Relaxed structures from a DFT study of Al at the Σ9 (114)[1-10] symmetric tilt grain boundary in fcc Rh

They can include metastable forms and reference structures, such as a clean host or a free molecule. Learned potentials proposed many of the starting structures, and made any amorphous part.

A periodic cell (AlRh215), relaxed in r2SCAN with the first 32 atoms held:
216
Lattice="10.7498 0 0 5.3749 11.4019 0 0 0 24.5042" pbc="T T T"
Rh 3.359 2.843 0.064
Rh 6.047 2.843 0.064
Rh 8.734 2.843 0.064
Rh 11.422 2.843 0.064
Rh 6.047 10.683 0.658
Rh 8.734 10.683 0.658
Rh 11.422 10.683 0.658
Rh 14.109 10.683 0.658
Rh 3.359 6.33 1.08
Rh 6.047 6.33 1.08
Rh 8.734 6.33 1.08
Rh 11.422 6.33 1.08
Rh 2.016 1.375 1.727
Rh 4.703 1.375 1.727
Rh 7.39 1.375 1.727
Rh 10.078 1.375 1.727
Rh 3.359 7.076 22.777
Rh 6.047 7.076 22.777
Rh 8.734 7.076 22.777
Rh 11.422 7.076 22.777
Rh 2.016 0.629 23.424
Rh 4.703 0.629 23.424
Rh 7.39 0.629 23.424
Rh 10.078 0.629 23.424
Rh 4.703 4.982 23.847
Rh 7.39 4.982 23.847
Rh 10.078 4.982 23.847
Rh 12.766 4.982 23.847
Rh 4.703 8.544 24.44
Rh 7.39 8.544 24.44
Rh 10.078 8.544 24.44
Rh 12.766 8.544 24.44
Rh 2.014 4.121 2.226
Rh 4.701 4.124 2.228
Rh 7.39 4.123 2.229
Rh 10.077 4.121 2.227
Rh 6.046 8.624 2.239
Rh 8.733 8.625 2.239
Rh 11.421 8.625 2.24
Rh 14.107 8.625 2.239
Rh 6.047 11.063 3.198
Rh 8.734 11.064 3.198
Rh 11.422 11.064 3.198
Rh 14.109 11.064 3.198
Rh 4.703 6.622 3.374
Rh 7.391 6.622 3.374
Rh 10.078 6.622 3.373
Rh 12.765 6.622 3.373
Rh 3.359 2.27 3.847
Rh 6.047 2.271 3.849
Rh 8.734 2.27 3.846
Rh 11.421 2.268 3.847
Rh 4.702 9.167 4.441
Rh 7.39 9.167 4.441
Rh 10.077 9.168 4.443
Rh 12.766 9.168 4.443
Rh 3.358 4.729 4.659
Rh 6.046 4.729 4.659
Rh 8.734 4.729 4.659
Rh 11.421 4.725 4.651
Rh 2.015 0.384 5.327
Rh 4.703 0.384 5.328
Rh 7.391 0.384 5.328
Rh 10.078 0.384 5.327
Rh 6.047 7.229 5.627
Rh 8.733 7.229 5.627
Rh 11.422 7.223 5.626
Rh 14.11 7.229 5.627
Rh 2.014 2.853 6.135
Rh 4.702 2.856 6.132
Rh 7.392 2.856 6.132
Rh 10.08 2.852 6.135
Rh 6.047 9.884 6.623
Rh 8.732 9.883 6.623
Rh 11.421 9.884 6.622
Rh 14.11 9.883 6.623
Rh 4.703 5.33 6.933
Rh 7.39 5.33 6.933
Rh 10.073 5.321 6.922
Rh 12.77 5.321 6.922
Rh 0.672 0.984 7.604
Rh 3.36 0.981 7.605
Rh 6.047 0.984 7.601
Rh 8.734 0.981 7.605
Rh 4.703 7.942 7.808
Rh 7.392 7.942 7.808
Rh 10.084 7.941 7.807
Rh 12.76 7.941 7.807
Rh 3.354 3.445 8.415
Rh 6.047 3.441 8.415
Rh 8.74 3.445 8.414
Rh 11.422 3.451 8.444
Rh 7.39 10.486 8.875
Rh 10.078 10.491 8.873
Rh 12.764 10.491 8.873
Rh 15.453 10.486 8.875
Rh 6.047 6.047 9.062
Rh 3.359 6.053 9.064
Rh 8.734 6.053 9.064
Rh 11.421 6.062 9.06
Rh 2.014 1.589 10.025
Rh 4.705 1.583 10.027
Rh 7.391 1.583 10.026
Rh 10.081 1.589 10.024
Rh 6.047 8.488 10.007
Rh 8.737 8.487 10.011
Rh 11.422 8.461 10.005
Rh 14.108 8.487 10.011
Rh 4.7 4.328 10.535
Rh 7.394 4.328 10.536
Rh 10.075 4.369 10.562
Rh 12.77 4.369 10.563
Rh 6.047 10.777 11.17
Rh 8.735 10.795 11.156
Rh 11.422 10.766 11.169
Rh 14.108 10.795 11.156
Rh 3.399 6.435 11.605
Rh 6.047 6.433 11.605
Rh 8.694 6.435 11.605
Al 11.421 6.423 11.622
Rh 3.356 2.848 12.19
Rh 6.046 2.85 12.185
Rh 8.736 2.848 12.19
Rh 11.421 2.845 12.181
Rh 10.085 8.535 12.303
Rh 12.758 8.534 12.304
Rh 4.695 8.579 12.309
Rh 7.397 8.579 12.309
Rh 2.017 0.708 12.912
Rh 4.707 0.707 12.915
Rh 7.386 0.707 12.915
Rh 10.075 0.708 12.912
Rh 4.703 5.058 13.336
Rh 7.39 5.058 13.336
Rh 10.075 5.078 13.31
Rh 12.768 5.078 13.31
Rh 6.046 10.019 13.984
Rh 8.739 10.018 13.981
Rh 11.421 10.007 13.973
Rh 14.104 10.018 13.981
Rh 2.01 2.767 14.487
Rh 4.703 2.766 14.492
Rh 7.391 2.766 14.492
Rh 10.083 2.767 14.487
Rh 6.048 7.273 14.467
Rh 8.722 7.276 14.483
Rh 11.422 7.266 14.458
Rh 14.123 7.275 14.483
Rh 2.018 0.329 15.451
Rh 4.706 0.331 15.451
Rh 7.388 0.331 15.451
Rh 10.075 0.329 15.451
Rh 3.359 4.771 15.625
Rh 6.047 4.773 15.627
Rh 8.734 4.771 15.625
Rh 11.422 4.78 15.6
Rh 4.701 9.13 16.096
Rh 7.394 9.13 16.095
Rh 10.08 9.126 16.093
Rh 12.765 9.126 16.093
Rh 3.358 2.229 16.695
Rh 6.047 2.231 16.696
Rh 8.735 2.229 16.695
Rh 11.422 2.23 16.691
Rh 4.701 6.672 16.9
Rh 7.391 6.672 16.9
Rh 10.077 6.667 16.897
Rh 12.764 6.667 16.897
Rh 6.046 11.018 17.581
Rh 8.734 11.018 17.582
Rh 11.421 11.016 17.58
Rh 14.108 11.017 17.582
Rh 2.013 4.171 17.873
Rh 4.701 4.173 17.875
Rh 7.393 4.173 17.875
Rh 10.081 4.171 17.873
Rh 6.047 8.546 18.375
Rh 8.735 8.546 18.377
Rh 11.421 8.544 18.377
Rh 14.108 8.545 18.377
Rh 2.015 1.519 18.878
Rh 4.702 1.519 18.878
Rh 7.39 1.518 18.879
Rh 10.078 1.519 18.878
Rh 3.359 6.074 19.175
Rh 6.047 6.075 19.175
Rh 8.735 6.074 19.175
Rh 11.422 6.074 19.174
Rh 7.391 10.421 19.854
Rh 10.078 10.422 19.854
Rh 12.766 10.422 19.854
Rh 15.453 10.421 19.854
Rh 3.358 3.461 20.06
Rh 6.046 3.463 20.057
Rh 8.734 3.461 20.06
Rh 11.421 3.461 20.059
Rh 4.702 7.963 20.658
Rh 7.389 7.963 20.658
Rh 10.077 7.964 20.66
Rh 12.764 7.964 20.66
Rh 0.671 0.917 21.13
Rh 3.359 0.917 21.132
Rh 6.046 0.918 21.13
Rh 8.734 0.917 21.131
Rh 4.702 5.359 21.307
Rh 7.39 5.359 21.307
Rh 10.078 5.359 21.306
Rh 12.764 5.359 21.306
Rh 2.015 2.922 22.264
Rh 4.703 2.922 22.264
Rh 7.39 2.922 22.263
Rh 10.077 2.922 22.265
Rh 6.045 9.82 22.28
Rh 8.733 9.82 22.282
Rh 11.42 9.822 22.279
Rh 14.108 9.821 22.282

A periodic cell (AlRh215), relaxed in r2SCAN with the first 32 atoms held:
216
Lattice="10.7498 0 0 5.3749 11.4019 0 0 0 24.5042" pbc="T T T"
Rh 3.359 2.843 0.064
Rh 6.047 2.843 0.064
Rh 8.734 2.843 0.064
Rh 11.422 2.843 0.064
Rh 6.047 10.683 0.658
Rh 8.734 10.683 0.658
Rh 11.422 10.683 0.658
Rh 14.109 10.683 0.658
Rh 3.359 6.33 1.08
Rh 6.047 6.33 1.08
Rh 8.734 6.33 1.08
Rh 11.422 6.33 1.08
Rh 2.016 1.375 1.727
Rh 4.703 1.375 1.727
Rh 7.39 1.375 1.727
Rh 10.078 1.375 1.727
Rh 3.359 7.076 22.777
Rh 6.047 7.076 22.777
Rh 8.734 7.076 22.777
Rh 11.422 7.076 22.777
Rh 2.016 0.629 23.424
Rh 4.703 0.629 23.424
Rh 7.39 0.629 23.424
Rh 10.078 0.629 23.424
Rh 4.703 4.982 23.847
Rh 7.39 4.982 23.847
Rh 10.078 4.982 23.847
Rh 12.766 4.982 23.847
Rh 4.703 8.544 24.44
Rh 7.39 8.544 24.44
Rh 10.078 8.544 24.44
Rh 12.766 8.544 24.44
Rh 2.013 4.122 2.228
Rh 4.701 4.124 2.227
Rh 7.389 4.123 2.228
Rh 10.078 4.122 2.227
Rh 6.045 8.625 2.24
Rh 8.734 8.626 2.239
Rh 11.421 8.625 2.24
Rh 14.107 8.626 2.239
Rh 6.047 11.063 3.196
Rh 8.735 11.062 3.198
Rh 11.422 11.063 3.199
Rh 14.109 11.062 3.198
Rh 4.7 6.626 3.38
Rh 7.393 6.625 3.379
Rh 10.079 6.622 3.373
Rh 12.763 6.623 3.373
Rh 3.359 2.268 3.843
Rh 6.047 2.269 3.844
Rh 8.734 2.268 3.843
Rh 11.422 2.272 3.843
Rh 4.703 9.17 4.444
Rh 7.389 9.169 4.443
Rh 10.077 9.165 4.446
Rh 12.765 9.165 4.446
Rh 3.358 4.724 4.648
Rh 8.734 4.724 4.648
Rh 6.046 4.726 4.654
Rh 11.421 4.73 4.663
Rh 2.014 0.381 5.324
Rh 4.704 0.379 5.33
Rh 7.39 0.379 5.33
Rh 10.08 0.382 5.324
Rh 6.047 7.224 5.625
Rh 8.73 7.222 5.62
Rh 11.422 7.228 5.638
Rh 14.113 7.223 5.621
Rh 2.019 2.853 6.129
Rh 4.705 2.855 6.125
Rh 7.388 2.855 6.126
Rh 10.074 2.853 6.129
Rh 6.047 9.881 6.628
Rh 8.733 9.882 6.626
Rh 11.421 9.874 6.627
Rh 14.109 9.883 6.625
Rh 4.699 5.327 6.929
Rh 7.393 5.327 6.929
Rh 10.08 5.332 6.934
Rh 12.763 5.331 6.934
Rh 0.672 0.987 7.602
Rh 3.354 0.992 7.587
Rh 6.047 0.975 7.609
Rh 8.741 0.992 7.587
Rh 4.699 7.941 7.807
Rh 7.394 7.941 7.807
Rh 10.079 7.95 7.828
Rh 12.764 7.95 7.829
Rh 3.36 3.444 8.41
Rh 6.047 3.431 8.412
Rh 8.734 3.444 8.41
Rh 11.422 3.438 8.406
Rh 7.393 10.488 8.872
Rh 10.077 10.479 8.875
Rh 12.765 10.478 8.875
Rh 15.449 10.488 8.872
Rh 6.047 6.041 9.056
Rh 3.358 6.051 9.063
Rh 8.735 6.051 9.063
Rh 11.421 6.054 9.072
Rh 2.017 1.584 10.02
Rh 4.705 1.573 10.027
Rh 7.39 1.573 10.027
Rh 10.079 1.584 10.02
Rh 6.047 8.477 10.011
Rh 8.717 8.492 10.018
Al 11.421 8.485 10.016
Rh 14.127 8.492 10.018
Rh 4.704 4.324 10.53
Rh 7.39 4.324 10.53
Rh 10.08 4.325 10.535
Rh 12.764 4.324 10.535
Rh 11.421 10.772 11.144
Rh 6.047 10.778 11.163
Rh 8.734 10.783 11.164
Rh 14.109 10.783 11.164
Rh 3.357 6.418 11.597
Rh 6.046 6.42 11.597
Rh 8.736 6.418 11.596
Rh 11.421 6.415 11.582
Rh 3.361 2.848 12.188
Rh 6.046 2.846 12.188
Rh 8.732 2.848 12.188
Rh 11.421 2.85 12.19
Rh 4.696 8.555 12.319
Rh 7.396 8.554 12.319
Rh 10.084 8.562 12.278
Rh 12.758 8.563 12.277
Rh 2.014 0.712 12.909
Rh 4.705 0.709 12.917
Rh 7.387 0.709 12.917
Rh 10.078 0.711 12.909
Rh 4.702 5.069 13.331
Rh 7.391 5.07 13.332
Rh 10.073 5.072 13.344
Rh 12.77 5.073 13.344
Rh 6.046 10.021 13.977
Rh 8.734 10.023 13.976
Rh 11.421 10.015 13.957
Rh 14.107 10.023 13.976
Rh 11.422 7.28 14.442
Rh 2.016 2.772 14.491
Rh 4.704 2.773 14.491
Rh 7.39 2.773 14.491
Rh 10.077 2.772 14.491
Rh 6.047 7.277 14.471
Rh 8.731 7.272 14.49
Rh 14.113 7.272 14.49
Rh 2.017 0.334 15.447
Rh 4.705 0.333 15.45
Rh 7.388 0.333 15.45
Rh 10.076 0.334 15.447
Rh 3.359 4.774 15.627
Rh 6.047 4.776 15.625
Rh 8.734 4.774 15.627
Rh 11.422 4.778 15.624
Rh 4.703 9.13 16.094
Rh 7.392 9.13 16.094
Rh 10.082 9.129 16.092
Rh 12.763 9.129 16.092
Rh 3.36 2.231 16.695
Rh 6.047 2.232 16.695
Rh 8.734 2.231 16.695
Rh 11.422 2.229 16.695
Rh 4.702 6.672 16.901
Rh 7.39 6.673 16.901
Rh 10.078 6.673 16.903
Rh 12.763 6.673 16.903
Rh 6.046 11.02 17.578
Rh 8.733 11.019 17.579
Rh 11.421 11.019 17.578
Rh 14.108 11.019 17.579
Rh 2.015 4.172 17.877
Rh 4.702 4.173 17.877
Rh 7.392 4.174 17.877
Rh 10.078 4.172 17.877
Rh 6.047 8.548 18.376
Rh 8.735 8.548 18.377
Rh 11.421 8.547 18.377
Rh 14.108 8.548 18.376
Rh 2.015 1.52 18.878
Rh 4.702 1.52 18.878
Rh 7.39 1.52 18.878
Rh 10.077 1.519 18.879
Rh 3.359 6.076 19.175
Rh 6.047 6.076 19.175
Rh 8.734 6.076 19.175
Rh 11.422 6.075 19.177
Rh 7.39 10.423 19.853
Rh 10.078 10.424 19.854
Rh 12.765 10.424 19.854
Rh 15.454 10.423 19.853
Rh 3.359 3.462 20.061
Rh 6.046 3.462 20.061
Rh 8.734 3.462 20.061
Rh 11.421 3.462 20.06
Rh 4.702 7.965 20.658
Rh 7.389 7.965 20.658
Rh 10.077 7.965 20.659
Rh 12.764 7.965 20.659
Rh 0.671 0.917 21.131
Rh 3.358 0.917 21.131
Rh 6.046 0.918 21.131
Rh 8.734 0.917 21.131
Rh 4.702 5.359 21.307
Rh 7.39 5.359 21.307
Rh 10.077 5.359 21.307
Rh 12.765 5.359 21.307
Rh 2.015 2.922 22.264
Rh 4.702 2.922 22.264
Rh 7.39 2.922 22.264
Rh 10.077 2.922 22.265
Rh 6.045 9.82 22.283
Rh 8.732 9.82 22.28
Rh 11.42 9.822 22.283
Rh 14.108 9.82 22.279

A periodic cell (AlRh215), relaxed in r2SCAN with the first 32 atoms held:
216
Lattice="10.7498 0 0 5.3749 11.4019 0 0 0 24.5042" pbc="T T T"
Rh 3.359 2.843 0.064
Rh 6.047 2.843 0.064
Rh 8.734 2.843 0.064
Rh 11.422 2.843 0.064
Rh 6.047 10.683 0.658
Rh 8.734 10.683 0.658
Rh 11.422 10.683 0.658
Rh 14.109 10.683 0.658
Rh 3.359 6.33 1.08
Rh 6.047 6.33 1.08
Rh 8.734 6.33 1.08
Rh 11.422 6.33 1.08
Rh 2.016 1.375 1.727
Rh 4.703 1.375 1.727
Rh 7.39 1.375 1.727
Rh 10.078 1.375 1.727
Rh 3.359 7.076 22.777
Rh 6.047 7.076 22.777
Rh 8.734 7.076 22.777
Rh 11.422 7.076 22.777
Rh 2.016 0.629 23.424
Rh 4.703 0.629 23.424
Rh 7.39 0.629 23.424
Rh 10.078 0.629 23.424
Rh 4.703 4.982 23.847
Rh 7.39 4.982 23.847
Rh 10.078 4.982 23.847
Rh 12.766 4.982 23.847
Rh 4.703 8.544 24.44
Rh 7.39 8.544 24.44
Rh 10.078 8.544 24.44
Rh 12.766 8.544 24.44
Rh 2.014 4.119 2.224
Rh 4.699 4.121 2.237
Rh 7.393 4.122 2.236
Rh 10.079 4.119 2.223
Rh 6.046 8.626 2.24
Rh 8.735 8.624 2.24
Rh 11.421 8.623 2.241
Rh 14.106 8.624 2.24
Rh 6.047 11.061 3.199
Rh 8.736 11.059 3.197
Rh 11.422 11.06 3.198
Rh 14.109 11.059 3.198
Rh 4.704 6.627 3.373
Rh 7.389 6.626 3.373
Rh 10.079 6.618 3.378
Rh 12.764 6.617 3.377
Rh 3.357 2.256 3.849
Rh 6.047 2.263 3.845
Rh 8.736 2.256 3.848
Rh 11.422 2.262 3.851
Rh 4.702 9.162 4.444
Rh 7.391 9.162 4.444
Rh 10.079 9.16 4.446
Rh 12.764 9.16 4.446
Rh 3.368 4.718 4.626
Rh 6.047 4.724 4.646
Rh 8.724 4.718 4.626
Rh 11.421 4.72 4.662
Rh 2.021 0.369 5.331
Rh 4.707 0.375 5.33
Rh 7.387 0.375 5.33
Rh 10.074 0.37 5.331
Rh 6.047 7.224 5.631
Rh 8.738 7.218 5.628
Rh 11.421 7.223 5.638
Rh 14.106 7.218 5.628
Rh 2.015 2.848 6.13
Rh 4.703 2.85 6.125
Rh 7.391 2.849 6.125
Rh 10.079 2.849 6.129
Rh 6.047 9.884 6.63
Rh 8.734 9.88 6.626
Rh 11.422 9.866 6.634
Rh 14.11 9.879 6.626
Rh 4.699 5.321 6.916
Rh 7.394 5.321 6.916
Rh 10.086 5.318 6.931
Rh 12.757 5.318 6.931
Rh 0.673 0.969 7.6
Rh 3.359 0.98 7.602
Rh 6.048 0.968 7.604
Rh 8.735 0.98 7.602
Rh 4.698 7.937 7.807
Rh 7.396 7.937 7.806
Rh 10.081 7.913 7.827
Rh 12.762 7.913 7.827
Rh 3.356 3.439 8.405
Rh 6.047 3.433 8.408
Rh 8.739 3.439 8.405
Rh 11.422 3.446 8.417
Rh 7.395 10.479 8.879
Rh 10.08 10.472 8.882
Rh 12.763 10.472 8.882
Rh 15.449 10.479 8.879
Rh 8.708 6.029 9.05
Al 11.422 6.039 9.048
Rh 3.386 6.03 9.05
Rh 6.047 6.042 9.054
Rh 2.018 1.584 10.027
Rh 4.704 1.583 10.027
Rh 7.392 1.583 10.027
Rh 10.078 1.585 10.027
Rh 6.048 8.481 10.012
Rh 8.738 8.471 10.015
Rh 11.422 8.476 10.02
Rh 14.107 8.472 10.014
Rh 4.702 4.323 10.531
Rh 7.392 4.323 10.531
Rh 10.072 4.344 10.517
Rh 12.773 4.343 10.518
Rh 6.047 10.78 11.168
Rh 8.736 10.775 11.172
Rh 11.422 10.777 11.185
Rh 14.108 10.774 11.171
Rh 3.358 6.421 11.592
Rh 6.047 6.422 11.596
Rh 8.735 6.421 11.592
Rh 11.422 6.42 11.554
Rh 3.362 2.855 12.191
Rh 6.046 2.857 12.194
Rh 8.73 2.856 12.191
Rh 11.421 2.865 12.178
Rh 4.7 8.559 12.315
Rh 7.392 8.559 12.316
Rh 10.084 8.552 12.326
Rh 12.758 8.552 12.326
Rh 2.014 0.723 12.906
Rh 4.699 0.724 12.912
Rh 7.393 0.724 12.912
Rh 10.078 0.724 12.906
Rh 4.702 5.08 13.334
Rh 7.392 5.079 13.333
Rh 10.083 5.082 13.324
Rh 12.761 5.082 13.324
Rh 6.046 10.03 13.975
Rh 8.731 10.03 13.978
Rh 11.421 10.029 13.977
Rh 14.111 10.031 13.978
Rh 2.013 2.786 14.487
Rh 4.701 2.783 14.492
Rh 7.393 2.782 14.492
Rh 10.081 2.786 14.487
Rh 6.047 7.282 14.478
Rh 8.736 7.286 14.476
Rh 11.422 7.285 14.501
Rh 14.108 7.287 14.476
Rh 2.015 0.345 15.446
Rh 4.703 0.344 15.449
Rh 7.391 0.344 15.449
Rh 10.078 0.345 15.446
Rh 3.359 4.786 15.625
Rh 6.047 4.784 15.625
Rh 8.735 4.786 15.625
Rh 11.422 4.788 15.622
Rh 4.704 9.139 16.095
Rh 7.391 9.139 16.095
Rh 10.078 9.142 16.097
Rh 12.767 9.142 16.097
Rh 3.358 2.24 16.695
Rh 6.047 2.241 16.695
Rh 8.736 2.24 16.695
Rh 11.422 2.241 16.693
Rh 4.703 6.68 16.903
Rh 7.39 6.68 16.903
Rh 10.076 6.681 16.902
Rh 12.766 6.681 16.903
Rh 6.046 11.027 17.578
Rh 8.733 11.027 17.578
Rh 11.421 11.027 17.578
Rh 14.109 11.027 17.578
Rh 2.015 4.181 17.877
Rh 4.702 4.181 17.877
Rh 7.392 4.181 17.877
Rh 10.079 4.181 17.877
Rh 6.047 8.554 18.377
Rh 8.734 8.555 18.378
Rh 11.421 8.555 18.378
Rh 14.109 8.555 18.378
Rh 2.014 1.526 18.878
Rh 4.701 1.525 18.878
Rh 7.391 1.525 18.878
Rh 10.078 1.526 18.877
Rh 3.359 6.083 19.177
Rh 6.047 6.082 19.177
Rh 8.735 6.082 19.177
Rh 11.422 6.082 19.177
Rh 7.391 10.428 19.852
Rh 10.078 10.428 19.853
Rh 12.766 10.428 19.853
Rh 15.454 10.428 19.852
Rh 3.359 3.466 20.06
Rh 6.046 3.466 20.059
Rh 8.734 3.467 20.06
Rh 11.421 3.467 20.06
Rh 4.702 7.97 20.66
Rh 7.389 7.97 20.66
Rh 10.077 7.97 20.66
Rh 12.764 7.97 20.66
Rh 0.671 0.921 21.13
Rh 3.359 0.921 21.13
Rh 6.046 0.922 21.13
Rh 8.734 0.921 21.13
Rh 4.703 5.362 21.307
Rh 7.39 5.362 21.307
Rh 10.077 5.362 21.307
Rh 12.765 5.362 21.307
Rh 2.015 2.924 22.264
Rh 4.702 2.924 22.263
Rh 7.39 2.924 22.263
Rh 10.077 2.924 22.264
Rh 6.046 9.823 22.28
Rh 8.733 9.823 22.281
Rh 11.421 9.824 22.279
Rh 14.108 9.823 22.281

A periodic cell (AlRh215), relaxed in r2SCAN with the first 32 atoms held:
216
Lattice="10.7498 0 0 5.3749 11.4019 0 0 0 24.5042" pbc="T T T"
Rh 3.359 2.843 0.064
Rh 6.047 2.843 0.064
Rh 8.734 2.843 0.064
Rh 11.422 2.843 0.064
Rh 6.047 10.683 0.658
Rh 8.734 10.683 0.658
Rh 11.422 10.683 0.658
Rh 14.109 10.683 0.658
Rh 3.359 6.33 1.08
Rh 6.047 6.33 1.08
Rh 8.734 6.33 1.08
Rh 11.422 6.33 1.08
Rh 2.016 1.375 1.727
Rh 4.703 1.375 1.727
Rh 7.39 1.375 1.727
Rh 10.078 1.375 1.727
Rh 3.359 7.076 22.777
Rh 6.047 7.076 22.777
Rh 8.734 7.076 22.777
Rh 11.422 7.076 22.777
Rh 2.016 0.629 23.424
Rh 4.703 0.629 23.424
Rh 7.39 0.629 23.424
Rh 10.078 0.629 23.424
Rh 4.703 4.982 23.847
Rh 7.39 4.982 23.847
Rh 10.078 4.982 23.847
Rh 12.766 4.982 23.847
Rh 4.703 8.544 24.44
Rh 7.39 8.544 24.44
Rh 10.078 8.544 24.44
Rh 12.766 8.544 24.44
Rh 2.014 4.122 2.224
Rh 4.702 4.121 2.225
Rh 7.388 4.121 2.225
Rh 10.076 4.122 2.223
Rh 6.046 8.625 2.247
Rh 8.731 8.625 2.241
Rh 11.42 8.624 2.239
Rh 14.109 8.625 2.241
Rh 6.047 11.063 3.2
Rh 8.734 11.063 3.2
Rh 11.422 11.062 3.199
Rh 14.11 11.063 3.2
Rh 4.703 6.621 3.374
Rh 7.391 6.621 3.374
Rh 10.079 6.621 3.374
Rh 12.764 6.621 3.374
Rh 3.359 2.265 3.844
Rh 6.047 2.265 3.846
Rh 8.734 2.265 3.844
Rh 11.422 2.266 3.842
Rh 4.699 9.168 4.449
Rh 7.393 9.168 4.449
Rh 10.079 9.164 4.443
Rh 12.764 9.165 4.443
Rh 3.359 4.723 4.647
Rh 8.733 4.723 4.647
Rh 6.046 4.724 4.65
Rh 11.421 4.725 4.651
Rh 2.015 0.38 5.335
Rh 4.703 0.375 5.333
Rh 7.391 0.375 5.333
Rh 10.079 0.38 5.335
Rh 6.047 7.223 5.627
Rh 8.736 7.223 5.626
Rh 11.422 7.228 5.634
Rh 14.107 7.223 5.626
Rh 2.013 2.849 6.123
Rh 4.702 2.846 6.129
Rh 7.391 2.846 6.129
Rh 10.08 2.849 6.123
Rh 6.047 9.874 6.63
Rh 8.73 9.873 6.623
Rh 11.422 9.88 6.635
Rh 14.113 9.873 6.623
Rh 4.704 5.32 6.921
Rh 7.389 5.32 6.921
Rh 10.076 5.321 6.92
Rh 12.767 5.321 6.92
Rh 0.672 0.979 7.616
Rh 3.361 0.977 7.61
Rh 6.047 0.968 7.612
Rh 8.734 0.977 7.61
Rh 4.701 7.934 7.811
Rh 7.393 7.934 7.811
Rh 10.085 7.941 7.82
Rh 12.758 7.941 7.82
Rh 3.355 3.44 8.396
Rh 6.047 3.43 8.411
Rh 8.738 3.441 8.396
Rh 11.422 3.446 8.405
Rh 7.398 10.477 8.882
Rh 10.079 10.488 8.905
Rh 12.764 10.487 8.904
Rh 15.445 10.477 8.882
Rh 3.358 6.033 9.048
Rh 8.735 6.033 9.048
Rh 6.047 6.035 9.052
Rh 11.421 6.022 9.051
Rh 2.019 1.569 10.034
Rh 4.699 1.594 10.034
Rh 7.394 1.593 10.033
Rh 10.074 1.568 10.036
Rh 6.047 8.473 10.015
Rh 8.741 8.467 10.011
Rh 11.422 8.5 10.039
Rh 14.103 8.467 10.011
Rh 4.704 4.32 10.523
Rh 7.391 4.32 10.524
Rh 10.076 4.315 10.527
Rh 12.768 4.316 10.527
Al 11.422 10.826 11.147
Rh 8.731 10.733 11.186
Rh 14.112 10.733 11.186
Rh 6.047 10.77 11.171
Rh 3.358 6.405 11.585
Rh 6.047 6.411 11.592
Rh 8.736 6.405 11.585
Rh 11.421 6.421 11.596
Rh 6.046 2.849 12.192
Rh 3.362 2.854 12.193
Rh 8.731 2.854 12.193
Rh 11.421 2.856 12.191
Rh 4.704 8.539 12.325
Rh 7.388 8.539 12.325
Rh 10.075 8.549 12.321
Rh 12.767 8.548 12.321
Rh 2.015 0.72 12.904
Rh 4.7 0.7 12.876
Rh 7.392 0.7 12.875
Rh 10.076 0.72 12.904
Rh 4.702 5.073 13.333
Rh 7.392 5.073 13.333
Rh 10.079 5.076 13.335
Rh 12.764 5.076 13.335
Rh 6.046 10.03 13.972
Rh 8.732 10.034 13.971
Rh 11.421 10.028 13.965
Rh 14.11 10.035 13.971
Rh 2.018 2.781 14.491
Rh 4.706 2.782 14.495
Rh 7.387 2.782 14.495
Rh 10.076 2.781 14.492
Rh 6.048 7.282 14.472
Rh 8.735 7.28 14.495
Rh 11.422 7.291 14.471
Rh 14.11 7.28 14.497
Rh 2.015 0.343 15.445
Rh 4.708 0.344 15.437
Rh 7.385 0.344 15.437
Rh 10.078 0.343 15.445
Rh 3.357 4.782 15.626
Rh 6.047 4.784 15.631
Rh 8.736 4.782 15.627
Rh 11.422 4.782 15.626
Rh 4.703 9.137 16.091
Rh 7.392 9.137 16.091
Rh 10.078 9.136 16.094
Rh 12.767 9.136 16.094
Rh 3.361 2.235 16.693
Rh 6.047 2.234 16.694
Rh 8.733 2.235 16.693
Rh 11.421 2.236 16.695
Rh 4.704 6.676 16.9
Rh 7.388 6.676 16.9
Rh 10.077 6.677 16.904
Rh 12.764 6.677 16.905
Rh 6.046 11.024 17.575
Rh 8.735 11.024 17.574
Rh 11.421 11.024 17.576
Rh 14.107 11.024 17.573
Rh 2.016 4.177 17.879
Rh 4.702 4.177 17.879
Rh 7.391 4.176 17.879
Rh 10.078 4.177 17.879
Rh 6.047 8.553 18.377
Rh 8.734 8.552 18.377
Rh 11.421 8.552 18.377
Rh 14.109 8.553 18.377
Rh 2.015 1.523 18.877
Rh 4.702 1.524 18.878
Rh 7.39 1.523 18.878
Rh 10.077 1.523 18.877
Rh 3.36 6.08 19.177
Rh 6.047 6.08 19.175
Rh 8.734 6.08 19.177
Rh 11.422 6.079 19.177
Rh 7.391 10.427 19.849
Rh 12.765 10.427 19.85
Rh 15.452 10.427 19.849
Rh 10.079 10.427 19.851
Rh 3.359 3.464 20.061
Rh 6.046 3.464 20.061
Rh 8.734 3.463 20.061
Rh 11.421 3.464 20.061
Rh 4.702 7.968 20.659
Rh 7.389 7.969 20.658
Rh 10.077 7.968 20.659
Rh 12.764 7.968 20.659
Rh 0.671 0.92 21.131
Rh 3.359 0.919 21.13
Rh 6.046 0.919 21.13
Rh 8.733 0.919 21.13
Rh 4.702 5.361 21.307
Rh 7.39 5.361 21.307
Rh 10.077 5.361 21.308
Rh 12.765 5.361 21.308
Rh 2.015 2.923 22.265
Rh 4.702 2.923 22.265
Rh 7.39 2.923 22.264
Rh 10.077 2.923 22.265
Rh 6.046 9.822 22.277
Rh 8.733 9.822 22.278
Rh 11.421 9.822 22.281
Rh 14.108 9.823 22.278
